Relaxed point defects in SrBaTa2O7 (Immm)

Each is one defect in a periodic cell, named by the atoms that it adds and removes. Nearby atoms may have rearranged, and its site needn't be the most stable one. Unless it was free, the lattice is the bulk crystal's, which may come from another functional.

O in place of one Ta atom (Ba8O57Sr8Ta15, charge -1, atomic moments summing to 1.7 μB), loosely relaxed in r2SCAN:
88
Lattice="1.9965 -3.9189 -10.148 7.9858 7.8378 0 7.9858 -7.8378 0" pbc="T T T"
Sr 11.844 -7.85 -10.118
O 14.018 -6.221 -10.129
Sr 16.048 -3.798 -10.084
O 5.989 -1.642 -10.132
Sr 12.012 0.011 -10.14
O 9.932 1.847 -10.055
Sr 8.101 -7.976 -9.812
O 4.302 -1.872 -8.668
O 9.995 -3.884 -8.607
O 6.026 -3.915 -8.51
O 13.877 -3.928 -8.539
O 10.076 4.069 -8.426
O 11.991 -5.89 -8.344
O 8.025 -1.998 -8.343
O 11.935 -1.933 -8.341
O 11.961 2.018 -8.27
O 7.975 -5.797 -8.207
O 15.797 -2.076 -8.245
O 8.004 2.153 -8.179
Ta 13.961 -5.848 -8.063
Ta 10.021 -2.042 -8.089
Ta 9.998 -5.914 -8.03
Ta 6.001 -5.845 -8.049
Ta 6.104 -1.954 -8.006
Ta 13.985 -1.985 -7.995
Ta 9.984 1.891 -8.005
O 13.938 0.017 -7.88
O 9.943 -7.725 -7.8
O 2.148 -2.52 -7.756
O 6.167 0.022 -7.78
O 9.922 0.02 -7.833
O 2.088 -2.583 -6.448
O 5.957 -5.529 -6.206
O 13.886 -5.514 -6.223
O 10.047 -5.416 -6.229
O 5.911 -2.332 -6.195
O 9.987 -2.314 -6.243
O 13.89 -2.315 -6.157
O 10.012 2.349 -6.189
Ba 7.901 3.853 -5.397
Ba 8 -3.942 -5.333
Ba 4.048 -4.028 -5.185
Ba 11.957 -3.88 -5.242
Ba 9.952 -7.821 -5.029
Ba 5.975 -0.014 -4.797
Ba 9.947 -0.001 -4.794
Ba 13.989 0.015 -4.75
O 8.045 -6.276 -4.028
O 16.079 -1.674 -3.962
O 3.981 1.563 -3.953
O 3.855 -1.609 -3.921
O 11.944 -1.563 -3.871
O 7.992 -1.547 -3.936
O 11.916 1.529 -3.893
O 7.922 1.651 -3.907
O 8.002 -3.886 -2.469
O 3.949 -3.924 -2.331
O 12.014 -3.921 -2.302
O 7.936 3.943 -2.192
Ta 7.978 -5.856 -2.139
Ta 3.981 -1.96 -2.08
Ta 7.964 -1.955 -2.108
Ta 3.965 1.933 -2.145
Ta 7.98 1.951 -2.057
Ta 8.004 5.924 -2.121
O 5.968 -5.928 -2.039
O 5.964 -1.893 -1.996
Ta 11.981 -1.937 -2.046
Ta 11.988 1.943 -2.05
O 10.008 -5.871 -1.928
O 13.99 -1.904 -1.911
O 9.953 1.924 -1.892
O 1.979 -1.967 -1.778
O 9.974 -1.93 -1.845
O 5.949 1.921 -1.821
O 7.996 -7.836 -1.702
O 3.963 0.002 -1.611
O 7.969 0.016 -1.616
O 11.992 -0.007 -1.546
O 7.934 -5.567 -0.254
O 4.049 -2.251 0
O 7.899 -2.243 -0.046
Sr 5.98 -0.076 -0.011
Sr 9.974 0.001 -0.015
Sr 1.97 0.067 -0.004
O 7.984 2.325 -0.011
O 11.966 2.272 -0.042
Sr 6.018 3.95 -0.031

O in place of one Ta atom (Ba8O57Sr8Ta15, charge -3, atomic moments summing to 1.8 μB), loosely relaxed in r2SCAN:
88
Lattice="1.9965 -3.9189 -10.148 7.9858 7.8378 0 7.9858 -7.8378 0" pbc="T T T"
O 13.957 -6.232 -10.146
Sr 16.044 -3.756 -10.08
Sr 3.916 -3.742 -10.087
Sr 7.982 -0.007 -10.126
Sr 11.991 -0.001 -10.122
Sr 11.849 -7.931 -9.892
Sr 8.116 -7.955 -9.808
O 9.987 3.777 -8.68
O 6.018 -3.934 -8.573
O 9.986 -3.873 -8.627
O 13.917 -3.937 -8.558
O 8.019 -1.992 -8.353
O 11.944 -1.968 -8.375
O 11.982 -5.833 -8.304
O 4.164 -1.991 -8.313
O 15.794 -2.048 -8.26
O 7.967 1.993 -8.269
O 11.997 1.962 -8.329
O 7.979 -5.78 -8.222
Ta 5.988 -5.853 -8.081
Ta 13.974 -5.859 -8.075
Ta 9.982 -1.97 -8.081
Ta 9.987 2.036 -8.092
Ta 9.99 -5.844 -8.012
Ta 5.979 -1.987 -8.023
Ta 13.973 -1.991 -8.007
O 9.97 -0.011 -7.878
O 13.956 0.005 -7.859
O 9.952 -7.668 -7.812
O 6.041 0.005 -7.841
O 10.001 -10.023 -7.347
O 5.954 -5.519 -6.236
O 13.939 -5.518 -6.229
O 10.029 -5.382 -6.196
O 6.024 -2.355 -6.182
O 10.003 -2.326 -6.247
O 13.891 -2.34 -6.167
O 10.004 2.391 -6.236
O 2.01 -2.35 -6.1
Ba 4.06 -3.986 -5.251
Ba 8.005 -3.909 -5.332
Ba 7.908 3.856 -5.31
Ba 11.963 -3.899 -5.237
Ba 9.988 -7.698 -4.864
Ba 9.986 0.015 -4.89
Ba 5.982 -0.024 -4.793
Ba 13.985 -0.001 -4.777
O 7.989 -6.266 -4.03
O 7.987 1.569 -3.951
O 3.913 -1.599 -3.918
O 11.939 -1.562 -3.881
O 16.048 -1.627 -3.946
O 8.033 -1.546 -3.931
O 4.027 1.573 -3.923
O 11.942 1.551 -3.918
O 7.955 -3.897 -2.492
O 3.979 -3.925 -2.367
O 7.955 3.906 -2.393
O 12.047 -3.917 -2.348
Ta 7.978 -5.848 -2.136
Ta 7.988 -1.961 -2.097
Ta 3.989 -1.947 -2.068
Ta 7.986 1.95 -2.095
Ta 3.987 1.96 -2.071
Ta 11.985 1.954 -2.065
Ta 7.999 5.897 -2.082
O 5.974 -5.946 -2.015
O 9.995 -5.883 -1.995
O 5.984 -1.881 -1.981
Ta 11.973 -1.942 -2.045
O 9.979 -1.969 -1.859
O 13.979 -1.916 -1.906
O 5.997 1.887 -1.917
O 9.977 1.933 -1.904
O 2.001 -1.978 -1.815
O 8 -7.848 -1.68
O 3.958 -0.009 -1.595
O 8.002 -0.001 -1.628
O 11.978 -0.008 -1.568
O 7.973 -5.544 -0.251
O 4.011 2.274 -0.057
O 7.981 2.301 -0.074
O 11.987 2.275 -0.053
O 7.964 5.481 -0.055
O 4.088 -2.315 -0.011
O 7.937 -2.257 -0.043
Sr 5.999 -0.019 -0.015
Sr 9.967 0.003 -0.007

O in place of one Ta atom (Ba8O57Sr8Ta15, charge -5), loosely relaxed in r2SCAN:
88
Lattice="1.9965 -3.9189 -10.148 7.9858 7.8378 0 7.9858 -7.8378 0" pbc="T T T"
O 9.914 -9.873 -10.138
O 6.065 -6.252 -10.11
O 13.923 -6.249 -10.108
Sr 8.012 -0.006 -10.094
Sr 3.9 -3.772 -10.008
Sr 16.02 -3.767 -10.012
Sr 11.964 -7.921 -9.752
Sr 8.007 -7.937 -9.596
O 9.995 -3.879 -8.553
O 9.965 3.783 -8.584
O 6.042 -3.939 -8.533
O 13.88 -3.943 -8.544
O 11.935 -1.955 -8.432
O 11.991 -5.842 -8.257
O 4.18 -2.021 -8.265
O 8.031 -2.024 -8.291
O 7.954 1.992 -8.256
O 12.001 1.957 -8.314
O 7.978 -5.789 -8.187
O 15.761 -2.091 -8.111
Ta 9.993 -1.969 -8.064
Ta 9.99 2.035 -8.065
Ta 10.002 -5.868 -8.014
Ta 5.967 -5.844 -8.045
Ta 13.978 -5.848 -8.031
Ta 5.99 -1.988 -7.989
Ta 13.934 -2.005 -7.971
O 9.963 -7.704 -7.934
O 9.945 -0.029 -7.92
O 6.037 0.008 -7.819
O 13.95 -0.001 -7.818
O 5.969 -5.541 -6.213
O 10.045 -5.45 -6.196
O 13.899 -5.527 -6.204
O 10.066 -2.309 -6.221
O 10.032 2.22 -6.214
O 6.069 -2.301 -6.149
O 13.75 -2.323 -6.148
O 2.04 -2.558 -5.559
Ba 8.041 4.026 -5.474
Ba 8.008 -3.923 -5.418
Ba 3.976 -3.847 -5.279
Ba 11.959 -3.958 -5.154
Ba 9.98 -8.06 -5.044
Ba 6.009 0.042 -4.776
Ba 9.996 0.004 -4.821
Ba 13.949 0.025 -4.782
O 8.035 -6.305 -4.006
O 8.025 1.633 -3.966
O 15.811 -1.61 -3.891
O 8.006 -1.474 -3.926
O 3.94 1.521 -3.853
O 11.947 1.547 -3.869
O 11.979 -1.579 -3.833
O 4.105 -1.511 -3.814
O 8.01 -3.88 -2.822
O 3.976 -3.931 -2.311
O 12.039 -3.944 -2.314
O 7.98 3.904 -2.3
Ta 7.998 -5.878 -2.186
Ta 7.983 -2.041 -2.135
Ta 7.988 1.934 -2.12
Ta 7.982 5.893 -2.068
O 6.011 -5.992 -1.991
Ta 4.006 -1.957 -2.023
Ta 11.976 -1.967 -2.003
Ta 3.973 1.919 -2.025
O 5.989 1.864 -1.952
Ta 11.997 1.951 -2.038
O 2.009 -1.977 -1.867
O 6.016 -1.963 -1.876
O 9.981 -2.002 -1.873
O 9.993 1.927 -1.854
O 9.973 -5.884 -1.824
O 13.962 -1.947 -1.772
O 8.03 -7.866 -1.68
O 8.008 0.001 -1.695
O 3.973 -0.019 -1.485
O 11.968 -0.021 -1.531
O 7.927 -4.621 -0.62
O 7.939 2.244 -0.061
O 7.991 -2.089 -0.039
Sr 9.911 -0.054 -0.018
Sr 6.064 -0.035 -0.001
O 4.07 2.286 -0.006
O 12.033 2.271 -0.017
Sr 9.969 3.899 -0.004
O 7.993 5.487 -0.022

O in place of one Ta atom (Ba8O57Sr8Ta15, charge +2, atomic moments summing to 0.8 μB), loosely relaxed in r2SCAN:
88
Lattice="1.9965 -3.9189 -10.148 7.9858 7.8378 0 7.9858 -7.8378 0" pbc="T T T"
Sr 8.118 -7.684 -10.142
Sr 11.827 -7.684 -10.116
O 5.998 -6.131 -10.115
O 13.975 -6.132 -10.138
O 9.969 -6.003 -10.135
Sr 7.988 -3.982 -10.136
Sr 11.972 -3.983 -10.132
O 14.087 -1.654 -10.062
O 5.931 -1.642 -10.084
O 9.969 -1.589 -10.123
Sr 11.968 0.062 -10.14
O 9.971 1.681 -10.144
O 9.96 -9.627 -10.024
O 4.672 -1.881 -9.279
O 15.326 -1.875 -9.231
O 9.938 3.959 -8.818
O 10.157 -10.248 -8.712
O 9.976 -3.82 -8.548
O 6.02 -3.883 -8.412
O 13.959 -3.885 -8.42
O 12.003 -5.771 -8.253
O 8.001 -1.915 -8.26
O 11.967 -1.938 -8.272
O 7.978 1.99 -8.262
O 7.965 -5.8 -8.235
O 11.98 2.019 -8.247
Ta 9.983 -1.986 -8.051
Ta 9.977 1.954 -8.053
Ta 6.005 -5.861 -8.002
Ta 9.984 -5.885 -8.002
Ta 13.959 -5.857 -8.004
O 10.025 -7.698 -7.892
Ta 6.149 -1.964 -7.907
Ta 13.819 -1.975 -7.894
O 5.967 -0.01 -7.784
O 10 0.047 -7.838
O 13.971 -0.014 -7.768
O 9.969 2.371 -6.257
O 5.994 -5.537 -6.174
O 13.966 -5.544 -6.179
O 9.983 -5.432 -6.187
O 9.976 -2.296 -6.225
O 1.967 -2.461 -6.093
O 5.93 -2.302 -6.127
O 14.023 -2.319 -6.114
Ba 3.972 -3.946 -5.3
Ba 8.004 -3.946 -5.31
Ba 11.951 -3.931 -5.289
Ba 7.986 3.851 -5.237
Ba 9.988 -7.908 -5.104
Ba 9.95 -0.007 -4.862
Ba 5.998 0.002 -4.737
Ba 13.996 -0.001 -4.749
O 3.958 1.564 -3.968
O 11.926 1.574 -3.954
O 8.044 -6.219 -3.911
O 3.952 -1.601 -3.907
O 7.998 -1.648 -3.909
O 11.948 -1.593 -3.915
O 16.022 -1.588 -3.929
O 8.018 1.583 -3.833
O 11.983 -3.945 -2.283
O 7.969 3.916 -2.28
O 4.025 -3.943 -2.249
Ta 3.951 1.901 -2.183
Ta 11.997 1.909 -2.169
Ta 8.007 -5.955 -2.113
Ta 3.988 -1.966 -2.099
Ta 11.96 -1.974 -2.101
Ta 7.983 -1.927 -2.077
Ta 7.999 5.879 -2.123
O 7.962 -3.954 -2.03
Ta 7.987 1.955 -2.009
O 5.986 -5.966 -1.923
O 9.992 -5.909 -1.859
O 1.999 -1.988 -1.852
O 9.971 -1.952 -1.879
O 5.987 -1.912 -1.903
O 13.972 -1.942 -1.923
O 5.943 1.94 -1.786
O 10.033 1.974 -1.724
O 7.993 -7.852 -1.626
O 3.997 0.005 -1.613
O 7.992 0.012 -1.608
O 11.948 0.004 -1.626
Sr 13.925 -0.145 -0.055
Sr 2.019 -0.149 -0.021
Sr 5.997 3.984 -0.028

O in place of one Ta atom (Ba8O57Sr8Ta15, charge +4, atomic moments summing to 2.5 μB), loosely relaxed in r2SCAN:
88
Lattice="1.9965 -3.9189 -10.148 7.9858 7.8378 0 7.9858 -7.8378 0" pbc="T T T"
O 5.975 -6.111 -10.125
O 9.972 -6.083 -10.129
O 14.006 -6.116 -10.143
Sr 7.962 -3.982 -10.14
Sr 11.994 -3.984 -10.136
O 5.881 -1.681 -10.065
O 14.118 -1.672 -10.059
O 9.974 -1.615 -10.091
O 9.974 1.762 -10.084
O 9.974 -9.518 -9.865
O 4.639 -1.879 -9.241
O 15.354 -1.872 -9.226
O 9.95 4.161 -8.798
O 10.055 -10.139 -8.659
O 9.976 -3.87 -8.539
O 6.029 -3.888 -8.405
O 13.953 -3.891 -8.425
O 7.966 -5.846 -8.269
O 12.006 -5.826 -8.285
O 11.964 -1.964 -8.277
O 8.011 -1.944 -8.26
O 8.006 2.043 -8.238
O 11.958 2.064 -8.229
Ta 9.987 -5.938 -8.053
Ta 6.01 -5.864 -8.003
Ta 13.963 -5.861 -8.004
Ta 9.988 -2.035 -8.037
Ta 9.982 1.856 -8.022
Ta 6.155 -1.963 -7.903
Ta 13.821 -1.981 -7.904
O 6.029 -0.006 -7.817
O 9.998 0.011 -7.776
O 13.92 -0.013 -7.803
O 10.016 -7.74 -7.742
O 9.972 2.409 -6.252
O 13.949 -5.554 -6.18
O 6.016 -5.546 -6.179
O 9.988 -5.435 -6.237
O 1.945 -2.452 -6.192
O 9.984 -2.319 -6.216
O 5.915 -2.289 -6.126
O 14.05 -2.321 -6.129
Ba 4.007 -3.984 -5.318
Ba 8.006 -3.919 -5.345
Ba 11.956 -3.928 -5.298
Ba 7.952 3.814 -5.235
Ba 9.992 -7.876 -5.079
Ba 9.957 -0.012 -4.826
Ba 13.99 -0.018 -4.789
Ba 5.979 0.001 -4.731
O 11.909 -6.254 -3.958
O 8.052 -6.222 -3.974
O 3.908 -1.633 -3.939
O 7.995 -1.64 -3.914
O 11.963 -1.601 -3.931
O 16.046 -1.608 -3.928
O 11.956 1.578 -3.948
O 8.005 1.586 -3.81
Ta 8.005 -5.953 -2.197
O 4.05 -3.942 -2.226
O 11.954 -3.939 -2.238
Ta 3.944 1.908 -2.176
Ta 12.003 1.908 -2.167
O 7.967 3.921 -2.201
O 7.97 -3.959 -2.054
Ta 3.976 -1.961 -2.132
Ta 11.972 -1.96 -2.122
Ta 7.984 -1.926 -2.095
Ta 8.001 5.889 -2.126
Ta 7.988 1.944 -1.995
O 6.021 -5.948 -1.888
O 1.995 -1.993 -1.85
O 5.982 -1.892 -1.925
O 9.976 -1.918 -1.893
O 13.982 -1.943 -1.934
O 9.958 -5.903 -1.81
O 5.926 1.942 -1.771
O 10.042 1.969 -1.727
O 7.999 -7.825 -1.617
O 3.981 0.003 -1.645
O 7.987 0.005 -1.578
O 11.97 0.007 -1.633
Sr 6.022 -3.742 -0.097
Sr 9.939 -3.743 -0.068
Sr 13.908 -0.177 -0.063
Sr 2.061 -0.181 -0.042
Sr 5.987 3.972 -0.039
Sr 9.987 3.969 -0.003

O in place of one Ta atom (Ba8O57Sr8Ta15, charge -2, atomic moments summing to 0.9 μB), loosely relaxed in r2SCAN:
88
Lattice="1.9965 -3.9189 -10.148 7.9858 7.8378 0 7.9858 -7.8378 0" pbc="T T T"
O 14.013 -6.201 -10.139
Sr 3.938 -3.78 -10.105
Sr 16.026 -3.795 -10.103
Sr 11.998 0.007 -10.141
O 9.941 1.838 -10.06
Sr 11.865 -7.952 -9.947
Sr 8.097 -7.969 -9.842
O 6.034 -3.925 -8.563
O 9.99 -3.886 -8.625
O 13.888 -3.928 -8.546
O 4.191 -1.972 -8.354
O 11.932 -1.945 -8.373
O 9.998 4.047 -8.419
O 11.988 -5.866 -8.332
O 8.034 -1.977 -8.34
O 15.765 -2.045 -8.288
O 11.96 2.051 -8.276
O 7.976 -5.799 -8.234
O 8 2.106 -8.189
Ta 13.961 -5.852 -8.071
Ta 6 -5.841 -8.074
Ta 9.982 -2.041 -8.096
Ta 9.993 -5.903 -8.039
Ta 5.995 -1.97 -8.032
Ta 13.955 -1.979 -8.009
Ta 9.983 1.896 -8.009
O 13.917 0.023 -7.866
O 9.945 -7.715 -7.811
O 6.094 0.025 -7.85
O 9.966 0.021 -7.838
O 2.019 -2.524 -7.719
O 2.009 -2.608 -6.397
O 10.005 -2.321 -6.252
O 5.981 -5.514 -6.232
O 13.9 -5.524 -6.227
O 10.038 -5.41 -6.238
O 6.018 -2.336 -6.191
O 13.893 -2.318 -6.169
O 10.012 2.357 -6.202
Ba 8.018 -3.921 -5.321
Ba 7.899 3.853 -5.347
Ba 4.065 -3.979 -5.24
Ba 11.951 -3.909 -5.223
Ba 9.981 -7.82 -5.025
Ba 5.974 -0.015 -4.771
Ba 9.981 0.001 -4.807
Ba 13.986 0.026 -4.762
O 8.052 -6.285 -4.022
O 16.071 -1.652 -3.95
O 3.867 -1.607 -3.916
O 11.958 -1.562 -3.876
O 8.017 -1.542 -3.919
O 3.97 1.55 -3.918
O 7.985 1.624 -3.931
O 11.939 1.558 -3.916
O 7.947 -3.889 -2.48
O 3.976 -3.914 -2.347
O 12.076 -3.91 -2.333
O 7.947 3.943 -2.229
Ta 7.99 -5.847 -2.143
Ta 7.98 -1.964 -2.093
Ta 3.981 -1.945 -2.068
Ta 7.986 1.945 -2.08
Ta 3.978 1.953 -2.079
Ta 11.988 1.958 -2.071
Ta 8.007 5.93 -2.106
O 5.976 -5.94 -2.021
O 5.971 -1.862 -1.978
Ta 11.979 -1.943 -2.048
O 10.002 -5.828 -1.923
O 9.985 -1.963 -1.852
O 14 -1.888 -1.901
O 5.999 1.878 -1.93
O 9.971 1.937 -1.902
O 1.984 -1.974 -1.775
O 8.016 -7.83 -1.689
O 3.94 -0.004 -1.585
O 8.007 0.01 -1.609
O 11.985 -0.001 -1.566
O 7.954 -5.576 -0.247
O 4.061 2.276 -0.059
O 11.96 2.282 -0.062
O 4.052 -2.289 -0.002
O 7.933 -2.266 -0.046
Sr 5.984 -0.02 -0.022
Sr 9.981 0 -0.017
O 7.978 2.322 -0.037
Sr 5.99 3.917 -0.025

O in place of one Ta atom (Ba8O57Sr8Ta15, charge -4, atomic moments summing to 0.9 μB), loosely relaxed in r2SCAN:
88
Lattice="1.9965 -3.9189 -10.148 7.9858 7.8378 0 7.9858 -7.8378 0" pbc="T T T"
Sr 3.886 -3.718 -10.073
Sr 16.081 -3.691 -10.074
Sr 11.816 -7.965 -9.86
Sr 8.139 -7.952 -9.785
O 9.988 -3.871 -8.666
O 6.019 -3.927 -8.612
O 13.924 -3.932 -8.609
O 9.983 3.804 -8.633
O 11.947 -1.963 -8.451
O 8.023 -1.995 -8.382
O 7.987 -5.774 -8.293
O 11.978 -5.818 -8.307
O 4.153 -2.001 -8.294
O 7.957 1.995 -8.327
O 12.002 1.977 -8.33
O 15.806 -2.04 -8.227
Ta 13.967 -5.851 -8.126
Ta 5.995 -5.846 -8.136
Ta 5.974 -1.98 -8.06
Ta 9.988 -1.962 -8.121
Ta 13.978 -1.984 -8.055
Ta 9.985 2.049 -8.13
Ta 9.994 -5.839 -8.044
O 9.952 -7.667 -7.863
O 6.04 0.01 -7.867
O 9.968 -0.018 -7.945
O 13.956 0.012 -7.895
O 6.014 -5.519 -6.291
O 13.914 -5.517 -6.282
O 10.021 -2.319 -6.283
O 9.984 2.286 -6.262
O 10.021 -5.371 -6.232
O 6.071 -2.347 -6.226
O 13.83 -2.33 -6.226
O 2.022 -2.366 -6.037
Ba 7.903 3.875 -5.473
Ba 4.065 -3.993 -5.403
Ba 8.007 -3.903 -5.345
Ba 11.976 -3.905 -5.247
Ba 9.988 -7.762 -4.97
Ba 6.018 0.016 -4.872
Ba 9.984 0 -4.878
Ba 13.946 0.037 -4.856
O 1.986 -2.534 -4.659
O 8.009 -6.28 -4.062
O 8 -1.545 -3.955
O 7.997 1.603 -3.992
O 11.925 1.569 -3.96
O 11.977 -1.569 -3.899
O 15.787 -1.59 -3.939
O 4.137 -1.543 -3.916
O 4.011 1.563 -3.947
O 7.973 -3.9 -2.539
O 3.983 -3.917 -2.394
O 12.047 -3.919 -2.381
O 7.951 3.918 -2.396
Ta 7.985 -5.855 -2.183
O 5.979 -5.961 -2.091
Ta 7.981 -1.963 -2.118
Ta 4.002 -1.941 -2.105
Ta 11.979 -1.94 -2.062
Ta 3.983 1.951 -2.103
Ta 7.987 1.967 -2.141
Ta 11.994 1.967 -2.114
Ta 7.976 5.908 -2.111
O 9.994 -5.874 -1.999
O 5.993 1.886 -1.959
O 1.998 -1.962 -1.933
O 6.004 -1.908 -1.903
O 9.98 -1.941 -1.93
O 9.98 1.938 -1.924
O 13.96 -1.928 -1.811
O 8.015 -7.839 -1.682
O 8.002 0.006 -1.673
O 3.95 -0.003 -1.595
O 11.98 0 -1.6
O 7.94 -5.54 -0.29
O 7.996 -2.253 -0.069
Sr 9.962 -0.005 -0.051
O 4.015 2.282 -0.076
O 7.965 2.295 -0.114
O 12.024 2.282 -0.09
O 7.999 5.488 -0.074
O 4.053 -2.317 -0.037
O 11.894 -2.335 -0.02
Sr 6.006 0.008 -0.05
Sr 5.991 3.925 -0.001
Sr 9.992 3.919 -0.022

Ba in place of one O atom (Ba9O55Sr8Ta16, charge +2), loosely relaxed in r2SCAN:
88
Lattice="1.9965 -3.9189 -10.148 7.9858 7.8378 0 7.9858 -7.8378 0" pbc="T T T"
O 5.929 -3.908 -8.557
O 9.976 -3.923 -8.519
O 13.986 -3.923 -8.548
O 10.031 3.926 -8.504
O 8.012 -1.958 -8.37
O 15.946 -1.917 -8.355
O 11.976 1.96 -8.357
O 11.974 -5.876 -8.311
O 7.956 -5.811 -8.258
O 11.972 -1.966 -8.3
O 8.012 2.023 -8.25
Ta 9.902 -9.877 -8.126
O 10.003 -7.839 -8.141
Ta 5.959 -5.892 -8.082
Ta 9.927 -5.863 -8.114
Ta 14.031 -5.861 -8.135
Ta 6.073 -2.032 -8.141
Ta 10.013 -1.991 -8.07
Ta 13.949 -1.976 -8.098
O 5.964 -0.016 -8.114
Ta 10.012 1.93 -8.067
O 9.983 -0.01 -7.885
O 13.956 0.004 -7.876
Ba 3.992 -0.039 -6.407
O 5.932 -5.49 -6.274
O 13.969 -2.361 -6.274
O 9.98 -2.35 -6.25
O 2.124 -2.13 -6.274
O 5.851 -2.15 -6.294
O 5.932 2.101 -6.261
O 10.04 2.327 -6.253
O 10.03 -5.734 -6.243
Ba 7.974 -3.947 -5.423
Ba 7.983 3.886 -5.422
Ba 3.987 -3.939 -5.277
Ba 11.983 -3.933 -5.339
Ba 10.019 -0.004 -4.863
Ba 13.941 -0.027 -4.908
Ba 9.732 -7.812 -4.189
Ba 6.246 0.011 -4.18
O 4.02 1.56 -3.957
O 7.796 -6.134 -3.925
O 8.118 -1.732 -3.938
O 15.861 -1.731 -3.934
O 3.981 -1.559 -3.946
O 11.977 -1.603 -3.939
O 12.013 1.579 -3.907
O 8.126 1.715 -3.919
O 3.981 -3.927 -2.301
O 11.958 -3.927 -2.296
O 8.004 3.91 -2.175
Ta 7.927 -5.88 -2.074
O 8.009 -3.932 -2.146
Ta 3.993 -1.969 -2.111
Ta 8.038 -1.984 -2.084
Ta 11.98 -1.948 -2.113
Ta 3.996 1.948 -2.121
Ta 11.984 1.928 -2.082
Ta 8.049 1.964 -2.058
Ta 7.935 5.849 -2.082
O 9.965 -5.976 -2.038
O 6.004 -1.923 -1.993
O 13.958 -1.964 -1.876
O 1.983 -1.906 -1.937
O 6.002 1.91 -1.937
O 10.007 1.912 -1.856
O 5.977 -5.885 -1.776
O 10 -1.927 -1.837
O 7.977 -7.856 -1.731
O 4.012 -0.012 -1.668
O 7.962 -0.005 -1.732
O 11.992 -0.007 -1.62
Sr 1.983 0.011 -0.077
Sr 6.006 -0.047 -0.065
O 3.918 2.185 -0.067
O 8.094 -5.719 -0.026
Sr 5.988 -3.923 -0.012
Sr 9.989 -3.925 -0.049
O 4.032 -2.241 -0.041
O 12.02 -2.219 -0.033
O 7.928 -2.147 -0.038
Sr 13.978 -0.056 -0.041
Sr 9.981 -0.024 -0.014
O 8.007 2.202 -0.016
O 11.946 2.259 -0.002
Sr 5.981 3.891 -0.032
Sr 9.987 3.924 -0.039
O 7.948 5.628 -0.004

Ba in place of one O atom (Ba9O55Sr8Ta16, charge +4), loosely relaxed in r2SCAN:
88
Lattice="1.9965 -3.9189 -10.148 7.9858 7.8378 0 7.9858 -7.8378 0" pbc="T T T"
Sr 15.939 -3.991 -10.128
Sr 7.952 -3.936 -10.146
O 14.054 -1.766 -10.114
O 9.991 -1.676 -10.121
Sr 11.974 0.022 -10.105
O 9.924 1.868 -10.061
O 9.972 -3.932 -8.556
Ta 9.985 -9.69 -8.356
O 11.959 -5.876 -8.41
O 5.96 -3.903 -8.417
O 14.011 -3.914 -8.426
O 8.009 -5.896 -8.332
O 7.997 -1.977 -8.339
O 11.967 -1.994 -8.306
O 9.985 4.044 -8.278
O 11.983 2.041 -8.199
Ta 6.055 -5.894 -8.096
Ta 9.984 -5.865 -8.085
Ta 13.906 -5.897 -8.117
O 3.957 -1.971 -8.131
Ta 9.98 -1.996 -8.067
O 16.017 -1.957 -8.117
Ta 6.049 -1.935 -8.095
Ta 13.919 -1.945 -8.08
O 6.008 0.007 -8.08
O 7.974 2.041 -8.145
O 13.927 0.008 -8.018
Ta 9.978 1.947 -8.027
O 9.989 0.017 -7.874
O 10.006 -7.87 -7.674
O 13.797 -5.667 -6.264
O 10 -5.476 -6.276
O 6.133 -5.62 -6.248
O 9.971 -2.305 -6.245
O 6.092 -2.157 -6.246
O 13.882 -2.209 -6.233
O 9.986 2.399 -6.185
Ba 4.272 -3.97 -5.989
Ba 7.684 3.813 -5.972
Ba 8.012 -3.861 -5.333
Ba 11.945 -3.889 -5.32
Ba 10.027 -7.71 -4.835
Ba 9.974 0.011 -4.84
Ba 13.968 -0.015 -4.784
Ba 5.992 0.01 -4.709
O 8.009 -6.247 -4
O 3.788 -1.862 -3.973
O 11.963 -6.197 -3.924
O 16.169 -1.795 -3.934
O 8.031 -1.557 -3.904
O 11.94 -1.567 -3.942
O 11.94 1.832 -3.906
O 8.027 1.85 -3.868
Ba 9.972 3.835 -3.73
O 7.979 -3.92 -2.327
Ta 8.007 -5.884 -2.218
O 11.974 -3.895 -2.226
Ta 8.011 -1.951 -2.095
Ta 4.021 -1.911 -2.098
Ta 11.975 -1.926 -2.132
Ta 3.972 1.974 -2.101
Ta 7.958 5.946 -2.072
O 4.001 -3.909 -2.013
O 5.983 -1.886 -1.968
O 13.984 -1.851 -1.983
Ta 7.921 1.924 -1.99
Ta 12.049 1.917 -2.042
O 7.976 3.964 -1.999
O 6.036 -5.927 -1.885
O 9.958 -5.882 -1.906
O 9.991 -1.919 -1.85
O 1.991 -1.984 -1.814
O 5.96 1.924 -1.847
O 9.996 1.998 -1.843
O 3.966 0.002 -1.727
O 11.973 0.016 -1.657
O 8.015 -7.795 -1.626
O 7.981 0.01 -1.605
Sr 5.905 -3.852 -0.11
Sr 10.073 -3.847 -0.107
O 7.993 -5.479 -0.009
O 7.947 -2.315 -0.027
O 4.004 -2.099 -0.003
O 12.073 -2.15 -0.034
Sr 2.05 -0.053 -0.002
Sr 9.994 0.031 -0.009
O 3.92 2.158 -0.018
Sr 6.001 3.936 0
